Relaxed point defects in PdSiSe3 (C2/m)

Each is one defect in a periodic cell, named by the atoms that it adds and removes. Nearby atoms may have rearranged, and its site needn't be the most stable one. Unless it was free, the lattice is the bulk crystal's, which may come from another functional.

One interstitial H atom (HPd10Se30Si10, charge -1), relaxed in r2SCAN+rVV10:
51
Lattice="-2.8211 0 9.055 7.3011 -8.9466 0.2147 7.3011 8.9466 0.2147" pbc="T T T"
Se 5.296 -5.377 0.539
Se 5.286 -1.797 0.535
Se 5.302 1.779 0.519
Se 5.309 5.362 0.517
Se 12.586 -0.008 0.744
Si 5.503 -7.164 1.978
Si 5.496 -3.583 1.98
Si 5.503 -0.003 1.962
Si 5.514 3.574 1.954
Si 5.499 7.152 1.959
Se 7.621 -7.194 2.825
Se 7.614 -3.565 2.826
Se 7.606 -0.015 2.844
Se 7.613 3.569 2.837
Se 7.6 7.155 2.847
Se 3.665 -3.569 3.352
Se 3.712 -0.005 3.381
Se 3.719 3.565 3.374
Se 11.004 -1.807 3.589
Se 10.973 1.753 3.566
Pd 0.275 -0.005 4.315
Pd 7.753 -5.379 4.461
Pd 7.573 -1.803 4.525
Pd 7.567 1.78 4.518
Pd 7.566 5.359 4.519
Pd 4.017 -5.382 4.964
Pd 4.204 -1.806 4.978
Pd 4.222 1.78 4.989
Pd 4.209 5.357 4.983
Pd 11.501 -0.01 5.195
Se 0.776 -1.804 5.905
Se 0.86 1.78 5.902
Se 8.156 -3.586 6.108
Se 8.073 -0.005 6.119
Se 8.059 3.57 6.128
H 6.159 -5.377 6.598
Se 4.11 -7.167 6.655
Se 4.105 -3.591 6.654
Se 4.188 -0.017 6.651
Se 4.173 3.57 6.667
Se 4.185 7.147 6.651
Si 6.272 -6.832 7.437
Si 6.269 -3.941 7.437
Si 6.286 7.211 7.55
Si 6.287 -0.088 7.552
Si 6.272 3.563 7.559
Se -0.829 0.103 8.641
Se 6.481 -1.923 8.858
Se 6.487 1.75 8.969
Se 6.488 5.381 8.968
Se 6.509 -5.385 9.222

One interstitial H atom (HPd10Se30Si10, atomic moments summing to 0.6 μB), relaxed in r2SCAN+rVV10:
51
Lattice="-2.8211 0 9.055 7.3011 -8.9466 0.2147 7.3011 8.9466 0.2147" pbc="T T T"
Se 5.297 -5.37 0.486
Se 5.301 -1.786 0.485
Se 5.302 1.797 0.495
Se 5.299 5.37 0.51
Se 12.602 -0.003 0.706
Si 5.493 -7.151 1.929
Si 5.503 -3.574 1.924
Si 5.502 0.004 1.927
Si 5.506 3.578 1.946
Si 5.501 7.172 1.944
Se 7.597 -7.158 2.808
Se 7.608 -3.576 2.814
Se 7.606 -0.002 2.809
Se 7.639 3.562 2.793
Se 7.628 7.166 2.8
Se 3.701 -3.58 3.349
Se 3.707 -0.004 3.346
Se 3.673 3.562 3.339
Se 10.976 -1.783 3.555
Se 10.994 1.786 3.556
Pd 0.294 0 4.269
Pd 7.576 -5.369 4.485
Pd 7.574 -1.787 4.49
Pd 7.588 1.788 4.484
Pd 7.62 5.368 4.481
H 5.897 5.366 4.716
Pd 4.211 -5.372 4.949
Pd 4.22 -1.793 4.953
Pd 4.206 1.788 4.953
Pd 4.175 5.365 4.956
Pd 11.503 -0.002 5.163
Se 0.832 -1.773 5.882
Se 0.791 1.79 5.877
Se 8.09 -3.579 6.088
Se 8.096 0.002 6.094
Se 8.109 3.568 6.093
Se 4.187 -7.16 6.625
Se 4.182 -3.585 6.626
Se 4.195 -0.002 6.628
Se 4.158 3.566 6.64
Se 4.162 7.169 6.637
Si 6.293 -7.165 7.505
Si 6.288 -3.589 7.513
Si 6.298 -0.012 7.508
Si 6.285 3.56 7.493
Si 6.297 7.155 7.485
Se -0.809 -0.011 8.723
Se 6.49 1.788 8.944
Se 6.495 5.364 8.922
Se 6.49 -5.378 8.95
Se 6.496 -1.793 8.951

One interstitial H atom (HPd20Se60Si20, charge +1), relaxed in r2SCAN+rVV10:
101
Lattice="-4.48 8.9466 -9.2696 -4.48 -8.9466 -9.2696 -14.6022 0 -0.4294" pbc="T T T"
Se -10.965 0.001 -18.239
Si -18.06 -0.004 -17.006
Se -15.955 -0.008 -16.117
Se -8.664 -1.793 -15.9
Se -8.665 1.783 -15.903
Se -19.873 0.007 -15.61
Se -12.568 -1.783 -15.397
Se -12.569 1.793 -15.397
Pd -15.985 -1.796 -14.441
Pd -15.991 1.778 -14.446
Pd -8.687 -3.582 -14.227
Pd -8.69 -0.006 -14.227
Pd -8.694 3.571 -14.232
Pd -19.36 -1.786 -14.012
Pd -19.355 1.786 -14.008
Pd -12.054 -3.573 -13.798
Pd -12.053 0.004 -13.797
Pd -12.049 3.579 -13.793
Se -15.475 -3.586 -12.843
Se -15.472 -0.005 -12.844
Se -15.483 3.56 -12.836
Se -8.171 -5.372 -12.627
Se -8.173 -1.794 -12.627
Se -8.175 1.783 -12.628
Se -8.145 5.36 -12.645
Se -19.388 -3.573 -12.339
Se -19.389 0 -12.337
Se -19.378 3.559 -12.313
Se -12.076 -5.365 -12.127
Se -12.077 -1.785 -12.124
Se -12.079 1.791 -12.122
Se -12.038 5.372 -12.122
Si -17.284 -7.155 -11.447
Si -17.286 -3.58 -11.448
Si -17.285 -0.006 -11.448
Si -17.276 3.57 -11.404
Si -17.271 7.161 -11.406
Si -9.977 -5.37 -11.227
Si -9.978 -1.789 -11.226
Si -9.979 1.789 -11.222
Si -9.942 5.367 -11.213
Se -17.099 -5.372 -10.006
Se -17.098 -1.788 -10.007
Se -17.084 1.782 -9.991
Se -17.091 5.366 -9.983
Se -9.776 -7.159 -9.787
Se -9.778 -3.58 -9.789
Se -9.776 0 -9.785
Se -9.764 3.577 -9.782
Se -9.762 7.158 -9.782
Se -13.777 -7.163 -9.192
Se -13.772 -3.579 -9.203
Se -13.779 0.005 -9.192
Se -13.765 3.577 -9.178
Se -13.766 7.16 -9.178
Se -6.498 -5.369 -8.973
Se -6.498 -1.787 -8.972
Se -6.483 1.79 -8.969
Se -6.481 5.369 -8.966
Si -13.592 -5.374 -7.779
Si -13.586 -1.783 -7.78
Si -13.578 1.794 -7.737
Si -13.577 5.369 -7.737
Si -6.284 -7.156 -7.532
Si -6.318 -3.579 -7.543
Si -6.282 0 -7.531
Si -6.283 3.579 -7.527
Si -6.283 7.16 -7.528
Se -11.489 -5.396 -6.871
Se -11.483 -1.771 -6.873
Se -11.473 1.79 -6.851
Se -11.476 5.365 -6.846
Se -4.222 -3.582 -6.633
Se -4.183 -0.003 -6.629
Se -4.185 3.574 -6.628
Se -15.384 -5.374 -6.347
Se -15.377 -1.768 -6.346
Se -15.389 1.795 -6.338
Se -15.388 5.372 -6.341
Se -8.116 -3.576 -6.111
Se -8.088 0.006 -6.129
Se -8.089 3.586 -6.128
Pd -11.501 -3.584 -5.198
Pd -11.507 0.003 -5.181
Pd -11.507 3.576 -5.176
H -13.191 -3.58 -4.958
Pd -4.212 -1.793 -4.958
Pd -4.207 1.786 -4.955
Pd -14.883 -3.574 -4.717
Pd -14.869 0.014 -4.734
Pd -14.876 3.586 -4.739
Pd -7.568 -1.784 -4.528
Pd -7.574 1.795 -4.531
Se -11 -1.783 -3.57
Se -10.994 1.783 -3.578
Se -3.69 -0.006 -3.357
Se -14.91 1.798 -3.063
Se -14.893 -1.762 -3.044
Se -7.594 0.005 -2.857
Si -5.496 -0.002 -1.955
Se -12.606 0.003 -0.722

One interstitial Ag atom (AgPd10Se30Si10, charge +1), loosely relaxed in r2SCAN+rVV10:
51
Lattice="-2.8211 0 9.055 7.3011 -8.9466 0.2147 7.3011 8.9466 0.2147" pbc="T T T"
Ag 7.311 -5.31 0.236
Se 5.239 -1.764 0.546
Se 5.324 1.815 0.518
Se 5.291 5.406 0.521
Se 4.863 -5.332 0.666
Se 12.538 0.039 0.753
Si 5.441 0.044 1.976
Si 5.473 3.615 1.96
Si 5.442 7.189 1.974
Si 5.301 -7.185 2.053
Si 5.309 -3.478 2.06
Se 7.457 -7.119 2.819
Se 7.464 -3.551 2.827
Se 7.552 0.043 2.828
Se 7.575 3.611 2.833
Se 7.559 7.172 2.811
Se 3.635 0.029 3.388
Se 3.665 3.594 3.364
Se 3.531 -3.528 3.46
Se 10.942 -1.776 3.598
Se 10.822 1.793 3.668
Pd 0.288 0.011 4.26
Pd 7.583 -5.339 4.49
Pd 7.595 -1.74 4.488
Pd 7.56 1.829 4.511
Pd 7.571 5.396 4.503
Pd 4.192 -5.344 4.989
Pd 4.189 -1.745 5.001
Pd 4.213 1.815 4.971
Pd 4.212 5.381 4.965
Pd 11.487 0.006 5.205
Se 0.94 1.793 5.806
Se 0.841 -1.763 5.874
Se 8.258 -3.527 6.024
Se 8.136 0.043 6.095
Se 8.109 3.616 6.112
Se 4.203 3.6 6.643
Se 4.225 7.167 6.648
Se 4.307 -7.13 6.653
Se 4.322 -3.562 6.66
Se 4.222 0.04 6.665
Si 6.46 -7.205 7.419
Si 6.477 -3.496 7.424
Si 6.337 0.026 7.507
Si 6.304 3.6 7.518
Si 6.337 7.172 7.502
Se -0.766 0.03 8.722
Se 6.926 -5.351 8.807
Se 6.542 -1.773 8.939
Se 6.488 1.811 8.958
Se 6.452 5.401 8.96

One interstitial Ag atom (AgPd10Se30Si10, charge -1), loosely relaxed in r2SCAN+rVV10:
51
Lattice="-2.8211 0 9.055 7.3011 -8.9466 0.2147 7.3011 8.9466 0.2147" pbc="T T T"
Se 5.331 -5.355 0.403
Se 5.332 -1.782 0.408
Se 5.414 1.769 0.397
Se 5.127 5.372 0.488
Se 12.74 0.029 0.6
Si 5.55 -7.149 1.841
Si 5.51 -3.567 1.842
Si 5.521 0.01 1.861
Si 5.453 3.539 1.887
Si 5.426 7.218 1.887
Se 7.662 -7.171 2.71
Se 7.611 -3.586 2.701
Se 7.637 0.01 2.709
Se 7.591 3.578 2.723
Se 7.565 7.157 2.735
Se 3.723 -3.575 3.277
Se 3.727 -0.042 3.283
Se 3.722 3.488 3.297
Se 10.96 -1.668 3.46
Se 11.056 1.841 3.472
Pd 0.294 0.001 4.194
Pd 7.586 -5.38 4.381
Pd 7.578 -1.793 4.378
Pd 7.602 1.788 4.404
Pd 7.643 5.364 4.414
Pd 4.268 -5.345 4.898
Pd 4.262 -1.812 4.908
Pd 4.232 1.72 4.916
Ag 4.803 5.388 4.893
Pd 11.52 0.068 5.096
Se 0.798 -1.783 5.808
Se 0.819 1.802 5.789
Se 7.988 -3.586 5.976
Se 8.108 -0.023 5.994
Se 8.111 3.567 6.025
Se 4.24 -7.124 6.587
Se 4.137 -3.582 6.611
Se 4.231 -0.044 6.613
Se 4.201 7.385 6.711
Se 4.204 3.321 6.76
Pd 2.778 5.349 7.001
Si 6.351 -7.164 7.455
Si 6.24 -3.587 7.476
Si 6.348 -0.017 7.458
Si 6.318 3.522 7.481
Si 6.304 7.194 7.474
Se -0.601 0.034 8.69
Se 6.565 -5.368 8.885
Se 6.558 -1.805 8.888
Se 6.738 1.742 8.897
Se 6.479 5.365 8.881

One interstitial Ag atom (AgPd10Se30Si10, atomic moments summing to 0.8 μB), relaxed in r2SCAN+rVV10:
51
Lattice="-2.8211 0 9.055 7.3011 -8.9466 0.2147 7.3011 8.9466 0.2147" pbc="T T T"
Se 5.255 -5.385 0.481
Se 5.314 -1.78 0.502
Se 5.252 1.823 0.48
Se 5.318 5.369 0.49
Se 12.583 0.008 0.712
Si 5.359 -3.594 1.919
Si 5.36 0.04 1.92
Si 5.643 7.164 1.89
Si 5.471 -7.146 1.954
Si 5.472 3.59 1.954
Ag 9.214 -1.77 2.162
Se 7.58 -7.188 2.812
Se 7.576 3.608 2.82
Se 7.714 7.157 2.812
Se 7.43 -3.648 2.871
Se 7.416 0.071 2.898
Se 3.596 -3.601 3.361
Se 3.602 0.014 3.366
Se 3.674 3.579 3.373
Se 10.987 1.796 3.598
Se 11.27 -1.796 3.674
Pd 0.264 -0.016 4.297
Pd 7.549 -5.434 4.518
Pd 7.555 1.866 4.537
Pd 7.574 5.382 4.516
Pd 7.474 -1.8 4.556
Pd 4.195 -5.361 4.98
Pd 4.183 -1.798 4.953
Pd 4.198 1.788 4.975
Pd 4.267 5.303 5.034
Pd 11.569 0.053 5.251
Se 0.795 -1.789 5.919
Se 0.779 1.759 5.919
Se 8.104 -3.653 6.079
Se 8.125 0.06 6.083
Se 8.084 3.622 6.151
Se 4.164 -7.105 6.702
Se 4.172 -3.571 6.66
Se 4.184 -0.014 6.653
Se 4.161 3.528 6.702
Se 4.2 7.151 6.692
Si 6.308 0.076 7.447
Si 6.295 -3.68 7.452
Si 6.292 7.146 7.55
Si 6.278 -7.166 7.55
Si 6.275 3.577 7.555
Se 6.825 -1.799 8.717
Se -0.82 -0.001 8.772
Se 6.498 -5.368 8.987
Se 6.482 1.774 8.979
Se 6.484 5.362 8.997

One interstitial Cu atom (CuPd10Se30Si10, charge +1), loosely relaxed in r2SCAN+rVV10:
51
Lattice="-2.8211 0 9.055 7.3011 -8.9466 0.2147 7.3011 8.9466 0.2147" pbc="T T T"
Se 5.291 -5.374 0.498
Se 5.337 -1.788 0.475
Se 5.281 1.8 0.503
Se 5.325 5.35 0.498
Se 12.609 0.027 0.715
Si 5.453 -3.571 1.914
Si 5.452 0.001 1.914
Si 5.553 7.165 1.891
Si 5.506 -7.14 1.965
Si 5.505 3.577 1.964
Cu 9.085 -1.792 2.19
Se 7.611 -7.164 2.845
Se 7.556 -3.601 2.848
Se 7.608 3.584 2.847
Se 7.618 7.158 2.841
Se 7.555 0.027 2.85
Se 3.695 -3.568 3.373
Se 3.695 -0.013 3.374
Se 3.693 3.555 3.37
Se 11.048 -1.794 3.554
Se 10.994 1.81 3.582
Pd 0.266 -0.004 4.305
Pd 7.583 -5.383 4.536
Pd 7.523 -1.787 4.546
Pd 7.582 1.808 4.539
Pd 7.566 5.373 4.52
Pd 4.224 -5.359 4.974
Pd 4.218 -1.789 4.983
Pd 4.225 1.777 4.978
Pd 4.186 5.353 4.964
Pd 11.483 0.011 5.176
Se 0.781 -1.788 5.906
Se 0.786 1.778 5.912
Se 8.081 -3.585 6.127
Se 8.083 0.01 6.131
Se 8.082 3.594 6.131
Se 4.164 -7.156 6.637
Se 4.165 3.575 6.641
Se 4.166 7.157 6.637
Se 4.163 -3.571 6.67
Se 4.168 -0.011 6.674
Si 6.273 -7.188 7.526
Si 6.269 -3.649 7.524
Si 6.273 0.055 7.533
Si 6.27 3.598 7.533
Si 6.272 7.152 7.522
Se -0.835 -0.013 8.759
Se 6.703 -1.796 8.899
Se 6.472 -5.401 8.979
Se 6.469 1.816 8.986
Se 6.469 5.379 8.975

One interstitial Cu atom (CuPd10Se30Si10, charge -1), loosely relaxed in r2SCAN+rVV10:
51
Lattice="-2.8211 0 9.055 7.3011 -8.9466 0.2147 7.3011 8.9466 0.2147" pbc="T T T"
Se 5.274 5.364 0.446
Se 5.255 -5.324 0.471
Se 5.237 -1.76 0.518
Se 12.7 0.051 0.577
Se 5.192 1.767 0.556
Si 5.473 -7.15 1.855
Si 5.484 -3.554 1.926
Si 5.552 3.596 1.923
Si 5.361 7.2 1.851
Si 5.402 0.01 2.002
Se 7.734 3.607 2.671
Se 7.5 7.255 2.729
Se 7.564 -7.116 2.787
Se 7.596 -3.556 2.789
Se 7.531 0.018 2.785
Se 10.752 -1.617 3.272
Se 3.702 -3.579 3.355
Se 3.606 0.01 3.407
Se 10.97 1.806 3.49
Se 3.988 3.78 3.56
Pd 0.206 0.038 4.242
Cu 5.1 6.107 4.249
Pd 7.721 5.442 4.349
Pd 7.643 1.856 4.417
Pd 7.555 -5.335 4.466
Pd 7.536 -1.756 4.471
Pd 4.192 -5.4 4.927
Pd 4.149 -1.796 4.988
Pd 11.453 -0.035 5.041
Pd 3.973 1.768 5.077
Pd 5.674 3.914 5.53
Se 0.785 -1.761 5.841
Se 0.732 1.812 5.85
Se 8.189 3.662 5.989
Se 8.088 -3.548 6.07
Se 7.989 0.059 6.053
Se 4.279 6.988 6.38
Se 4.16 -7.236 6.559
Se 4.196 -3.622 6.62
Se 4.044 -0.045 6.714
Se 3.734 3.375 7.035
Si 6.242 -7.181 7.477
Si 6.298 -3.587 7.485
Si 6.196 0.036 7.481
Si 6.248 7.121 7.461
Si 5.944 3.602 7.694
Se -0.799 -0.023 8.676
Se 6.459 -5.388 8.918
Se 6.463 -1.771 8.895
Se 6.596 1.784 8.939
Se 6.454 5.421 9.023

One interstitial Cu atom (CuPd10Se30Si10, atomic moments summing to 0.8 μB), loosely relaxed in r2SCAN+rVV10:
51
Lattice="-2.8211 0 9.055 7.3011 -8.9466 0.2147 7.3011 8.9466 0.2147" pbc="T T T"
Se 5.29 -5.37 0.483
Se 5.337 -1.783 0.474
Se 5.285 1.798 0.489
Se 5.318 5.354 0.488
Se 12.597 0.027 0.715
Si 5.45 -3.574 1.908
Si 5.458 0.009 1.915
Si 5.519 7.162 1.895
Si 5.484 -7.132 1.961
Si 5.488 3.579 1.953
Cu 9.073 -1.79 2.179
Se 7.554 -3.62 2.822
Se 7.588 3.595 2.834
Se 7.584 7.157 2.846
Se 7.582 -7.163 2.852
Se 7.543 0.025 2.858
Se 3.67 3.547 3.342
Se 3.686 -3.574 3.358
Se 3.7 -0.011 3.37
Se 11.02 -1.801 3.554
Se 10.98 1.836 3.573
Pd 0.239 -0.004 4.318
Pd 7.577 -5.373 4.54
Pd 7.587 1.83 4.542
Pd 7.557 5.367 4.525
Pd 7.522 -1.822 4.55
Pd 4.225 -5.345 4.975
Pd 4.245 -1.804 4.975
Pd 4.24 1.791 4.969
Pd 4.183 5.325 4.955
Pd 11.494 0.027 5.17
Se 0.781 -1.795 5.914
Se 0.789 1.783 5.92
Se 8.1 0.012 6.128
Se 8.103 -3.607 6.152
Se 8.1 3.608 6.15
Se 4.179 7.147 6.625
Se 4.179 -7.135 6.65
Se 4.19 -3.574 6.68
Se 4.199 -0.009 6.664
Se 4.181 3.57 6.655
Si 6.278 -7.177 7.536
Si 6.293 -3.661 7.538
Si 6.3 0.063 7.522
Si 6.285 3.595 7.542
Si 6.267 7.143 7.524
Se -0.837 -0.015 8.756
Se 6.707 -1.793 8.901
Se 6.485 -5.408 9.007
Se 6.477 1.814 8.995
Se 6.469 5.378 8.987

One interstitial P atom (PPd10Se30Si10, charge -3), relaxed in r2SCAN+rVV10:
51
Lattice="-2.8211 0 9.055 7.3011 -8.9466 0.2147 7.3011 8.9466 0.2147" pbc="T T T"
Se 5.328 -5.363 0.536
Se 5.344 -1.799 0.536
Se 5.325 5.368 0.48
Se 5.498 1.838 0.604
Se 12.79 -0.052 0.827
Si 5.479 -7.201 1.944
Si 5.487 0.05 1.94
Si 5.472 -3.579 1.98
Si 5.459 3.833 2.23
Si 5.455 6.921 2.231
Se 7.77 3.518 2.791
Se 7.777 7.215 2.786
Se 7.56 -7.125 2.882
Se 7.596 -3.578 2.877
Se 7.564 -0.028 2.886
Se 3.358 3.065 3.071
Se 10.634 -1.286 3.285
Se 3.674 -3.578 3.41
Se 3.692 -0.107 3.368
Se 10.983 1.895 3.587
P 5.332 5.382 3.898
Pd 10.297 -3.582 4.001
Pd 0.345 0.001 4.304
Pd 7.77 5.368 4.44
Pd 7.646 1.792 4.526
Pd 7.636 -5.353 4.568
Pd 7.642 -1.803 4.57
Pd 4.172 1.717 4.924
Pd 4.29 -5.345 5.007
Pd 4.29 -1.816 5.01
Pd 11.464 0.061 5.138
Se 0.828 -1.78 5.919
Se 0.851 1.79 5.942
Se 8.129 3.569 6.143
Se 8.186 -3.579 6.205
Se 8.145 0.001 6.16
Se 4.207 3.563 6.544
Se 4.208 7.174 6.555
Se 4.284 -7.154 6.678
Se 4.28 -3.582 6.716
Se 4.271 -0.008 6.691
Si 6.219 3.543 7.459
Si 6.225 7.18 7.461
Si 6.367 -7.165 7.575
Si 6.375 -3.584 7.596
Si 6.356 -0.009 7.575
Se -0.664 -0.014 8.748
Se 6.46 5.365 8.888
Se 6.561 -5.376 9.026
Se 6.571 -1.791 9.03
Se 6.62 1.798 8.957

One interstitial P atom (PPd10Se30Si10, charge -1), loosely relaxed in r2SCAN+rVV10:
51
Lattice="-2.8211 0 9.055 7.3011 -8.9466 0.2147 7.3011 8.9466 0.2147" pbc="T T T"
Se 5.274 -5.385 0.53
Se 5.275 -1.784 0.531
Se 5.286 1.821 0.528
Se 5.366 5.408 0.553
Se 12.659 -0.019 0.766
Si 6.047 7.174 1.892
Si 5.598 -7.162 1.966
Si 5.521 -3.583 1.956
Si 5.542 0.027 1.952
Si 5.581 3.609 1.967
Se 0.945 -1.795 2.446
Se 7.716 -7.184 2.795
Se 7.633 -3.596 2.786
Se 7.651 0.019 2.79
Se 7.696 3.6 2.808
Se 3.752 -3.609 3.399
Se 3.774 0.036 3.394
Se 3.815 3.638 3.427
Se 11.143 1.734 3.652
Se 10.3 -1.812 3.805
P 5.46 7.163 3.966
Pd 0.271 -0.068 4.215
Pd 7.554 5.427 4.443
Pd 7.554 -5.392 4.464
Pd 7.518 -1.792 4.458
Pd 7.571 1.806 4.478
Pd 4.222 -5.379 5.028
Pd 4.225 -1.787 4.988
Pd 4.22 1.811 5.017
Pd 4.251 5.401 5.09
Pd 11.564 -0.031 5.312
Se 0.687 1.757 5.849
Se 0.799 -1.792 5.887
Se 7.94 -3.585 6.087
Se 7.961 -0.008 6.091
Se 8.014 3.611 6.064
Se 4.072 -7.139 6.739
Se 4.078 -3.565 6.683
Se 4.091 -0.001 6.678
Se 4.089 3.565 6.73
Se 4.144 7.157 6.808
Si 6.213 -7.151 7.524
Si 6.188 -3.589 7.549
Si 6.2 -0.006 7.54
Si 6.23 3.555 7.51
Si 6.308 7.145 7.551
Se -0.757 0.015 8.747
Se 6.486 -5.368 8.983
Se 6.467 -1.792 8.971
Se 6.507 1.782 8.966
Se 6.567 5.335 8.958

One interstitial P atom (PPd10Se30Si10, charge +1), loosely relaxed in r2SCAN+rVV10:
51
Lattice="-2.8211 0 9.055 7.3011 -8.9466 0.2147 7.3011 8.9466 0.2147" pbc="T T T"
Se 5.163 -5.343 0.501
Se 5.29 -1.767 0.521
Se 5.278 1.811 0.533
Se 5.214 5.318 0.456
Se 12.606 0.034 0.653
Si 5.418 7.151 1.812
Si 5.687 -7.124 1.888
Si 5.508 -3.568 1.932
Si 5.478 0.018 1.97
Si 5.51 3.592 1.962
Se 7.869 -6.881 2.48
Se 7.583 7.149 2.691
Se 7.642 -3.519 2.752
Se 7.596 0.031 2.822
Se 7.628 3.571 2.868
Se 3.737 -3.592 3.388
Se 3.682 0.011 3.386
Se 3.74 3.619 3.414
Se 10.956 -1.787 3.531
Se 11.202 1.754 3.599
Pd -0.167 0.265 3.749
Pd 7.616 -5.33 4.371
Pd 7.578 -1.782 4.469
Pd 7.569 1.773 4.538
Pd 7.636 5.3 4.614
P 6.358 7.36 4.91
Pd 4.247 -5.382 4.987
Pd 4.176 -1.787 4.988
Pd 4.204 1.799 4.99
Pd 4.233 5.396 5.017
Pd 11.545 -0.035 5.249
Se 0.651 1.686 5.702
Se 8.066 -3.596 6.048
Se 8.063 -0.028 6.113
Se 0.746 -1.968 6.22
Se 8.133 3.505 6.198
Se 4.155 -7.166 6.684
Se 4.152 -3.585 6.653
Se 4.14 0.009 6.66
Se 4.186 3.588 6.661
Se 4.091 7.132 6.832
Si 6.3 -7.178 7.475
Si 6.282 -3.592 7.47
Si 6.254 -0.041 7.517
Si 6.276 3.532 7.588
Si 6.165 7.043 7.853
Se -0.751 0.024 8.813
Se 6.518 -5.374 8.892
Se 6.483 -1.824 8.942
Se 6.486 1.73 8.981
Se 6.393 5.216 9.191

One interstitial P atom (PPd10Se30Si10, charge +3), loosely relaxed in r2SCAN+rVV10:
51
Lattice="-2.8211 0 9.055 7.3011 -8.9466 0.2147 7.3011 8.9466 0.2147" pbc="T T T"
Se 5.34 5.393 0.404
Se 5.234 -5.382 0.472
Se 5.223 -1.762 0.47
Se 5.331 1.747 0.454
Se 12.655 0.053 0.685
Si 5.666 3.591 1.762
Si 5.687 7.185 1.816
Si 5.177 -3.572 1.86
Si 5.524 -7.12 1.957
Si 5.525 -0.015 1.957
Se 7.308 -3.537 2.836
Se 7.666 3.562 2.821
Se 7.719 7.197 2.814
Se 7.643 -7.097 2.868
Se 7.631 -0.039 2.864
Se 3.885 3.466 3.286
Se 3.517 -3.593 3.424
Se 3.727 -0.01 3.382
Se 11.229 -1.747 3.516
Se 11.036 1.768 3.596
P 9.495 -3.751 4.153
Pd 0.273 0.03 4.296
Pd 7.537 1.782 4.509
Pd 7.558 5.378 4.472
Pd 7.59 -5.304 4.585
Pd 7.524 -1.808 4.584
Pd 4.176 -5.374 4.987
Pd 4.164 -1.809 4.991
Pd 4.25 1.756 5.002
Pd 4.382 5.331 4.953
Pd 11.583 -0.008 5.198
Se 0.769 -1.785 5.87
Se 0.808 1.798 5.926
Se 8.072 0.016 6.136
Se 8.038 3.586 6.085
Se 7.98 -3.525 6.319
Se 4.185 -7.164 6.644
Se 4.196 7.135 6.639
Se 4.056 -3.596 6.674
Se 4.151 -0.025 6.661
Se 4.176 3.559 6.671
Si 6.279 -7.159 7.548
Si 6.307 7.139 7.547
Si 6.259 -0.009 7.556
Si 6.291 3.566 7.566
Si 6.083 -3.59 7.692
Se -0.805 -0.005 8.755
Se 6.444 -5.397 9.042
Se 6.43 -1.775 9.043
Se 6.482 1.779 8.991
Se 6.497 5.363 8.99

One interstitial P atom (PPd10Se30Si10, charge -2, atomic moments summing to 0.8 μB), loosely relaxed in r2SCAN+rVV10:
51
Lattice="-2.8211 0 9.055 7.3011 -8.9466 0.2147 7.3011 8.9466 0.2147" pbc="T T T"
Se 5.255 -5.382 0.51
Se 5.253 -1.779 0.523
Se 5.263 1.813 0.498
Se 5.352 5.394 0.549
Se 12.625 -0.018 0.761
Si 5.612 -7.154 1.95
Si 5.504 -3.584 1.942
Si 5.53 0.036 1.939
Si 6.05 7.174 1.867
Si 5.625 3.588 1.954
Se 0.947 -1.787 2.377
Se 7.704 -7.186 2.802
Se 7.609 -3.592 2.786
Se 7.633 0.003 2.786
Se 7.71 3.589 2.812
Se 3.748 -3.607 3.404
Se 3.776 0.041 3.4
Se 3.859 3.653 3.423
Se 11.162 1.725 3.644
Se 10.275 -1.808 3.835
P 5.511 7.164 3.974
Pd 0.229 -0.148 4.208
Pd 7.467 5.526 4.43
Pd 7.534 -5.385 4.472
Pd 7.5 -1.794 4.471
Pd 7.562 1.786 4.482
Pd 4.217 -5.387 5.027
Pd 4.22 -1.782 4.997
Pd 4.236 1.819 5.018
Pd 4.322 5.412 5.085
Pd 11.62 -0.04 5.302
Se 0.665 1.747 5.846
Se 0.905 -1.78 5.97
Se 7.95 -3.585 6.104
Se 7.964 -0.016 6.108
Se 7.984 3.618 6.054
Se 4.052 -7.143 6.738
Se 4.076 -3.57 6.683
Se 4.089 0.009 6.685
Se 4.08 3.568 6.736
Se 4.24 7.158 6.801
Si 6.205 -7.143 7.514
Si 6.187 -3.587 7.549
Si 6.198 -0.012 7.545
Si 6.235 3.539 7.507
Si 6.4 7.154 7.571
Se -0.788 0.047 8.767
Se 6.454 -5.359 8.988
Se 6.453 -1.795 8.981
Se 6.465 1.764 8.981
Se 6.546 5.317 8.965

One interstitial P atom (PPd10Se30Si10, atomic moments summing to 0.6 μB), loosely relaxed in r2SCAN+rVV10:
51
Lattice="-2.8211 0 9.055 7.3011 -8.9466 0.2147 7.3011 8.9466 0.2147" pbc="T T T"
Se 5.266 -5.393 0.535
Se 5.272 -1.784 0.537
Se 5.269 1.831 0.538
Se 5.325 5.415 0.564
Se 12.631 -0.023 0.762
Si 6.045 7.18 1.869
Si 5.58 -7.169 1.966
Si 5.523 -3.585 1.953
Si 5.53 0.029 1.951
Si 5.561 3.615 1.974
Se 0.925 -1.796 2.439
Se 7.703 -7.168 2.782
Se 7.631 -3.587 2.788
Se 7.639 0.022 2.787
Se 7.683 3.597 2.794
Se 3.762 -3.606 3.404
Se 3.772 0.025 3.402
Se 3.783 3.612 3.429
Se 11.112 1.746 3.647
Se 10.375 -1.829 3.808
P 5.436 7.164 3.961
Pd 0.33 -0.061 4.199
Pd 7.605 5.431 4.425
Pd 7.555 -5.384 4.462
Pd 7.537 -1.783 4.467
Pd 7.562 1.81 4.469
Pd 4.218 -5.378 5.029
Pd 4.224 -1.79 4.996
Pd 4.216 1.796 5.024
Pd 4.206 5.381 5.094
Pd 11.525 -0.028 5.309
Se 0.67 1.758 5.842
Se 0.825 -1.788 5.889
Se 7.958 -3.585 6.086
Se 7.977 0.009 6.087
Se 8.001 3.612 6.057
Se 4.07 -7.133 6.742
Se 4.094 -3.571 6.686
Se 4.108 -0.005 6.684
Se 4.099 3.548 6.739
Se 4.151 7.15 6.827
Si 6.212 -7.16 7.532
Si 6.204 -3.583 7.544
Si 6.218 -0.009 7.539
Si 6.242 3.561 7.526
Si 6.33 7.147 7.555
Se -0.756 0.011 8.755
Se 6.497 -5.372 8.968
Se 6.481 -1.791 8.97
Se 6.52 1.784 8.962
Se 6.569 5.344 8.966
